Relaxed structures: Ru5AuGa6

One point defect at a time was put into Ru5AuGa6: Ga vacancy (next to 1 Au, 6 Ga and 7 Ru); Ru vacancy (site 1 of 3); Au-on-Ru antisite (site 2 of 3). The perfect cell has 24 atoms. Its lattice was held, and the atoms relaxed.

A neutral Ga vacancy (next to 1 Au, 6 Ga and 7 Ru) in Ru5AuGa6 (Immm), 24-atom cell, relaxed in r2SCAN (doubtful: the result may have an error that comes from the set-up or the analysis):
23
Lattice="-2.1337 -3.0425 -6.3894 2.1337 3.0425 -6.3894 4.2674 -6.085 0" pbc="T T T"
Ru 2.061 -3.012 -10.793
Ga 0.002 -1.359 -10.557
Ga 2.196 -4.497 -8.665
Ru 0.009 -3.045 -8.552
Ru 4.254 -3.016 -8.553
Ga 2.126 -1.583 -8.614
Ru 4.246 -6.101 -8.355
Ga 0.049 -4.437 -6.406
Ga 4.222 -4.438 -6.398
Ru 2.13 -2.982 -6.408
Ga 4.328 -1.672 -6.358
Au 2.141 0 -6.424
Ru 2.14 2.941 -6.436
Au 2.129 -6.164 -6.265
Ga -0.058 -1.647 -6.348
Ru 0.079 0.038 -4.394
Ga 2.133 -4.523 -4.176
Ru 0.041 -3.052 -4.229
Ru 4.226 -3.059 -4.226
Ga 2.135 -1.582 -4.162
Ga -0.076 -1.447 -2.293
Ga 4.27 -4.632 -2.199
Ru 2.158 -3.033 -1.974

A neutral Ga vacancy (next to 1 Au, 6 Ga and 7 Ru) in Ru5AuGa6 (Immm), 24-atom cell, relaxed in PBEsol (doubtful: the result may have an error that comes from the set-up or the analysis):
23
Lattice="-2.1263 -3.0322 -6.3723 2.1263 3.0322 -6.3723 4.2527 -6.0645 0" pbc="T T T"
Ru 2.06 -3.003 -10.751
Ga 0.002 -1.361 -10.538
Ga 2.189 -4.49 -8.633
Ga 2.119 -1.57 -8.584
Ru 0.009 -3.036 -8.523
Ru 4.239 -3.005 -8.519
Ru 4.235 -6.078 -8.345
Ga 0.043 -4.435 -6.387
Ga 4.213 -4.434 -6.381
Ru 2.122 -2.981 -6.393
Au 2.134 0.002 -6.402
Ru 2.133 2.944 -6.421
Au 2.122 -6.14 -6.255
Ga 4.309 -1.653 -6.338
Ga -0.054 -1.631 -6.332
Ru 0.073 0.038 -4.373
Ga 2.126 -4.518 -4.169
Ru 0.041 -3.043 -4.227
Ru 4.211 -3.049 -4.221
Ga 2.127 -1.571 -4.159
Ga -0.075 -1.45 -2.281
Ga 4.255 -4.608 -2.188
Ru 2.146 -3.023 -1.982

A neutral Ru vacancy (site 1 of 3) in Ru5AuGa6 (Immm), 24-atom cell, relaxed in r2SCAN:
{"group": "C2/m", "cell": {"a": 7.432, "b": 12.779, "c": 7.432, "beta": 109.92}, "sites": [["Au", "4i", 0.2477, 0.5, 0.2519], ["Ga", "4i", 0.1301, 0, 0.352], ["Ga", "4i", 0.149, 0.5, 0.8693], ["Ga", "8j", 0.1175, 0.3267, 0.3814], ["Ga", "8j", 0.1205, 0.1742, 0.8808], ["Ru", "2d", 0, 0.5, 0.5], ["Ru", "4g", 0, 0.3477, 0], ["Ru", "4h", 0, 0.152, 0.5], ["Ru", "8j", 0.2458, 0.1687, 0.2481]]}

A neutral Ru vacancy (site 1 of 3) in Ru5AuGa6 (Immm), 24-atom cell, relaxed in PBEsol:
{"group": "C2/m", "cell": {"a": 7.407, "b": 12.745, "c": 7.407, "beta": 109.92}, "sites": [["Au", "4i", 0.2466, 0.5, 0.2528], ["Ga", "4i", 0.129, 0, 0.351], ["Ga", "4i", 0.1496, 0.5, 0.8705], ["Ga", "8j", 0.118, 0.327, 0.3811], ["Ga", "8j", 0.1204, 0.1732, 0.8808], ["Ru", "2d", 0, 0.5, 0.5], ["Ru", "4g", 0, 0.3474, 0], ["Ru", "4h", 0, 0.152, 0.5], ["Ru", "8j", 0.2465, 0.169, 0.2485]]}

A neutral Au-on-Ru antisite (site 2 of 3) in Ru5AuGa6 (Immm), 24-atom cell, relaxed in r2SCAN (doubtful: the result may have an error that comes from the set-up or the analysis):
24
Lattice="-2.1337 -3.0425 -6.3894 2.1337 3.0425 -6.3894 4.2674 -6.085 0" pbc="T T T"
Ru 2.134 -3.043 -10.795
Ga 4.267 -4.624 -10.543
Ga 0 -1.461 -10.543
Ga 2.246 -4.45 -8.606
Ga 2.022 -1.635 -8.606
Ru 0.013 -3.182 -8.539
Ru 4.255 -2.903 -8.539
Ru 0 0 -8.347
Au 2.127 -6.121 -6.418
Ga 4.264 -4.421 -6.379
Ru 2.134 -3.043 -6.384
Ga 0.004 -1.664 -6.379
Au 2.141 0.036 -6.418
Ga 0.002 -4.408 -6.308
Ga 4.265 -1.677 -6.308
Ru 0 0 -4.384
Ga 2.135 -4.559 -4.286
Ga 2.132 -1.526 -4.286
Ru 4.264 -3.059 -4.178
Ru 0.003 -3.026 -4.178
Ga 4.381 -4.696 -2.217
Ga -0.113 -1.389 -2.217
Au 2.134 -3.043 -2.092
Ru 0 0 -0.006

A neutral Au-on-Ru antisite (site 2 of 3) in Ru5AuGa6 (Immm), 24-atom cell, relaxed in PBEsol (doubtful: the result may have an error that comes from the set-up or the analysis):
24
Lattice="-2.1263 -3.0322 -6.3723 2.1263 3.0322 -6.3723 4.2527 -6.0645 0" pbc="T T T"
Ru 2.126 -3.032 -10.76
Ga 4.253 -4.605 -10.52
Ga 0 -1.459 -10.52
Ga 2.232 -4.442 -8.579
Ga 2.02 -1.623 -8.579
Ru 0.011 -3.165 -8.515
Ru 4.242 -2.899 -8.515
Ru 0 0 -8.332
Au 2.12 -6.098 -6.401
Ga 4.249 -4.413 -6.363
Ru 2.126 -3.032 -6.371
Ga 0.003 -1.652 -6.363
Au 2.132 0.033 -6.401
Ga 0.002 -4.4 -6.295
Ga 4.25 -1.664 -6.295
Ru 0 0 -4.37
Ga 2.128 -4.544 -4.273
Ga 2.125 -1.521 -4.273
Ru 0.007 -3.017 -4.17
Ru 4.246 -3.047 -4.17
Ga 4.359 -4.673 -2.207
Ga -0.106 -1.391 -2.207
Au 2.126 -3.032 -2.084
Ru 0 0 -0.001
